Relaxed structures: R-3m Sb(0001) on Pm-3m CsAu(110)

10 cells of Sb(0001) on 6 of CsAu(110), with [10-10] along [1-11]; the film is strained by −2.8% and −4.7% in the plane and +5.3% along its normal. The learned potential PET-MAD placed the film on the substrate, for up to three pairs of terminations. DFT then relaxed up to 6 Å on each side of the interface, with the rest of the substrate held and the rest of the film rigid, and the same atoms of each slab alone.

The interface (Au48Cs48Sb80), relaxed in r2SCAN+rVV10:
176
Lattice="4.2097 5.9535 0 -16.839 11.907 0 0 0 51.2" pbc="T T F"
Cs -4.208 2.978 6.88
Cs 0.002 2.978 6.88
Cs -12.627 8.931 6.88
Cs -8.417 8.931 6.88
Cs -4.208 8.931 6.88
Cs -12.627 14.885 6.88
Au -6.318 5.955 7.061
Au -2.108 5.955 7.061
Au 2.102 5.955 7.061
Au -14.737 11.908 7.061
Au -10.528 11.908 7.061
Au -6.318 11.908 7.061
Au -2.109 2.978 9.838
Au 2.101 2.978 9.838
Au -10.528 8.932 9.838
Au -6.319 8.932 9.838
Au -2.109 8.932 9.838
Au -10.528 14.886 9.838
Cs -0.001 0.001 9.934
Cs -8.42 5.955 9.934
Cs -4.211 5.955 9.934
Cs -0.001 5.955 9.934
Cs -12.63 11.908 9.934
Cs -8.42 11.908 9.934
Cs -4.21 2.977 12.855
Cs 0 2.977 12.855
Au -6.315 5.954 12.855
Au -2.105 5.954 12.855
Au 2.105 5.954 12.855
Cs -12.629 8.93 12.855
Cs -8.419 8.93 12.855
Cs -4.21 8.93 12.855
Au -14.734 11.907 12.855
Au -10.524 11.907 12.855
Au -6.315 11.907 12.855
Cs -12.629 14.884 12.855
Cs 0 0 15.832
Au -2.105 2.977 15.832
Au 2.105 2.977 15.832
Cs -8.419 5.954 15.832
Cs -4.21 5.954 15.832
Cs 0 5.954 15.832
Au -10.524 8.93 15.832
Au -6.315 8.93 15.832
Au -2.105 8.93 15.832
Cs -12.629 11.907 15.832
Cs -8.419 11.907 15.832
Au -10.524 14.884 15.832
Cs -4.21 2.977 18.809
Cs 0 2.977 18.809
Au -6.315 5.954 18.809
Au -2.105 5.954 18.809
Au 2.105 5.954 18.809
Cs -12.629 8.93 18.809
Cs -8.419 8.93 18.809
Cs -4.21 8.93 18.809
Au -14.734 11.907 18.809
Au -10.524 11.907 18.809
Au -6.315 11.907 18.809
Cs -12.629 14.884 18.809
Cs 0 0 21.785
Au -2.105 2.977 21.785
Au 2.105 2.977 21.785
Cs -8.419 5.954 21.785
Cs -4.21 5.954 21.785
Cs 0 5.954 21.785
Au -10.524 8.93 21.785
Au -6.315 8.93 21.785
Au -2.105 8.93 21.785
Cs -12.629 11.907 21.785
Cs -8.419 11.907 21.785
Au -10.524 14.884 21.785
Cs 0.032 2.873 24.702
Au -2.101 5.919 24.697
Au 2.039 5.934 24.719
Au -6.294 5.955 24.711
Cs -4.259 8.953 24.695
Cs -12.65 9.066 24.676
Au -10.438 11.988 24.723
Au -6.281 11.995 24.716
Cs -8.411 8.997 24.841
Au -14.713 11.929 24.776
Cs -12.63 14.918 24.786
Cs -0.028 8.905 24.941
Cs -0.08 5.334 27.626
Cs -4.078 6.346 27.644
Cs -8.213 12.517 27.642
Cs -0.078 0.087 27.717
Cs -4.073 11.601 27.656
Cs -12.421 11.934 27.713
Au -10.545 15.114 27.724
Au -6.5 8.98 27.832
Au -14.575 14.74 27.861
Au -3.044 2.825 28.457
Au -9.082 9.139 28.721
Au -1.578 8.887 28.785
Sb -3.921 8.997 30.543
Sb -11.133 9.525 30.54
Sb -1.12 2.467 30.638
Sb 2.655 4.189 30.74
Sb -10.709 13.796 30.732
Sb -4.458 4.783 30.875
Sb -0.663 6.641 30.903
Sb -7.728 7.267 30.88
Sb -7.272 11.257 30.88
Sb -14.573 11.875 30.872
Sb -9.796 11.493 32.231
Sb -0.157 0.254 32.343
Sb -10.205 7.45 32.32
Sb -13.134 13.923 32.293
Sb -3.389 2.633 32.388
Sb 0.304 4.368 32.381
Sb -6.882 4.951 32.376
Sb -3.092 6.895 32.352
Sb -13.54 9.722 32.435
Sb -6.276 9.141 32.469
Sb -1.672 8.741 34.747
Sb -8.806 9.343 34.721
Sb -11.755 15.901 34.706
Sb 1.278 2.188 34.757
Sb -2.096 4.591 34.757
Sb 1.687 6.342 34.763
Sb -5.476 6.938 34.766
Sb -5.052 11.135 34.762
Sb -12.203 11.716 34.763
Sb -8.42 13.497 34.761
Sb -1.119 2.386 36.329
Sb 2.67 4.172 36.329
Sb -4.487 4.768 36.329
Sb -0.698 6.554 36.329
Sb -7.855 7.149 36.329
Sb -4.066 8.935 36.329
Sb -11.222 9.531 36.329
Sb -7.434 11.317 36.329
Sb -14.59 11.912 36.329
Sb -10.801 13.698 36.329
Sb -0.128 0.218 38.711
Sb -3.496 2.6 38.711
Sb 0.293 4.386 38.711
Sb -6.864 4.981 38.711
Sb -3.075 6.767 38.711
Sb -10.232 7.362 38.711
Sb -6.443 9.148 38.711
Sb -13.599 9.744 38.711
Sb -9.811 11.53 38.711
Sb -13.178 13.911 38.711
Sb 1.269 2.188 40.284
Sb -2.099 4.569 40.284
Sb 1.69 6.355 40.284
Sb -5.467 6.951 40.284
Sb -1.678 8.737 40.284
Sb -8.835 9.332 40.284
Sb -5.046 11.118 40.284
Sb -12.202 11.713 40.284
Sb -8.414 13.499 40.284
Sb -11.781 15.881 40.284
Sb -1.135 2.364 42.733
Sb 2.654 4.15 42.733
Sb -4.503 4.746 42.733
Sb -0.714 6.532 42.733
Sb -7.871 7.127 42.733
Sb -4.082 8.913 42.733
Sb -11.239 9.508 42.733
Sb -7.45 11.294 42.733
Sb -14.606 11.89 42.733
Sb -10.818 13.676 42.733
Sb -0.161 0.17 44.319
Sb -3.529 2.551 44.319
Sb 0.26 4.337 44.319
Sb -6.896 4.933 44.319
Sb -3.108 6.718 44.319
Sb -10.264 7.314 44.319
Sb -6.476 9.1 44.319
Sb -13.632 9.695 44.319
Sb -9.843 11.481 44.319
Sb -13.211 13.863 44.319

The strained slab of R-3m Sb(0001) alone (Sb80), relaxed in r2SCAN+rVV10:
80
Lattice="4.2097 5.9535 0 -16.839 11.907 0 0 0 26.88" pbc="T T F"
Sb -1.067 2.431 6.667
Sb 2.722 4.217 6.668
Sb -4.435 4.812 6.668
Sb -0.646 6.598 6.668
Sb -7.803 7.193 6.667
Sb -4.013 8.979 6.667
Sb -11.17 9.574 6.668
Sb -7.381 11.36 6.668
Sb -14.538 11.956 6.668
Sb -10.749 13.742 6.668
Sb -0.087 0.245 8.239
Sb -3.455 2.626 8.239
Sb 0.334 4.412 8.239
Sb -6.822 5.007 8.239
Sb -3.034 6.793 8.239
Sb -10.19 7.388 8.239
Sb -6.402 9.174 8.239
Sb -13.558 9.77 8.239
Sb -9.769 11.556 8.239
Sb -13.137 13.938 8.239
Sb 1.287 2.187 10.679
Sb -2.081 4.568 10.678
Sb 1.708 6.354 10.679
Sb -5.449 6.95 10.679
Sb -1.66 8.735 10.679
Sb -8.817 9.331 10.679
Sb -5.028 11.117 10.679
Sb -12.184 11.712 10.679
Sb -8.396 13.498 10.679
Sb -11.763 15.88 10.678
Sb -1.101 2.381 12.249
Sb 2.688 4.167 12.249
Sb -4.469 4.763 12.249
Sb -0.68 6.549 12.249
Sb -7.837 7.144 12.249
Sb -4.048 8.93 12.249
Sb -11.205 9.525 12.249
Sb -7.416 11.312 12.249
Sb -14.572 11.907 12.249
Sb -10.784 13.693 12.249
Sb -0.11 0.213 14.631
Sb -3.478 2.595 14.631
Sb 0.311 4.38 14.631
Sb -6.846 4.976 14.631
Sb -3.057 6.762 14.631
Sb -10.214 7.357 14.631
Sb -6.425 9.143 14.631
Sb -13.582 9.739 14.631
Sb -9.793 11.525 14.631
Sb -13.161 13.906 14.631
Sb 1.287 2.183 16.203
Sb -2.081 4.564 16.203
Sb 1.708 6.35 16.203
Sb -5.449 6.946 16.203
Sb -1.66 8.732 16.203
Sb -8.817 9.327 16.203
Sb -5.028 11.113 16.203
Sb -12.185 11.708 16.203
Sb -8.396 13.494 16.203
Sb -11.764 15.876 16.203
Sb -1.117 2.359 18.653
Sb 2.672 4.145 18.653
Sb -4.485 4.741 18.653
Sb -0.696 6.527 18.653
Sb -7.853 7.122 18.653
Sb -4.064 8.908 18.653
Sb -11.221 9.503 18.653
Sb -7.432 11.289 18.653
Sb -14.588 11.885 18.653
Sb -10.8 13.671 18.653
Sb -0.143 0.165 20.239
Sb -3.511 2.546 20.239
Sb 0.278 4.332 20.239
Sb -6.879 4.927 20.239
Sb -3.09 6.713 20.239
Sb -10.246 7.309 20.239
Sb -6.458 9.095 20.239
Sb -13.614 9.69 20.239
Sb -9.826 11.476 20.239
Sb -13.193 13.858 20.239
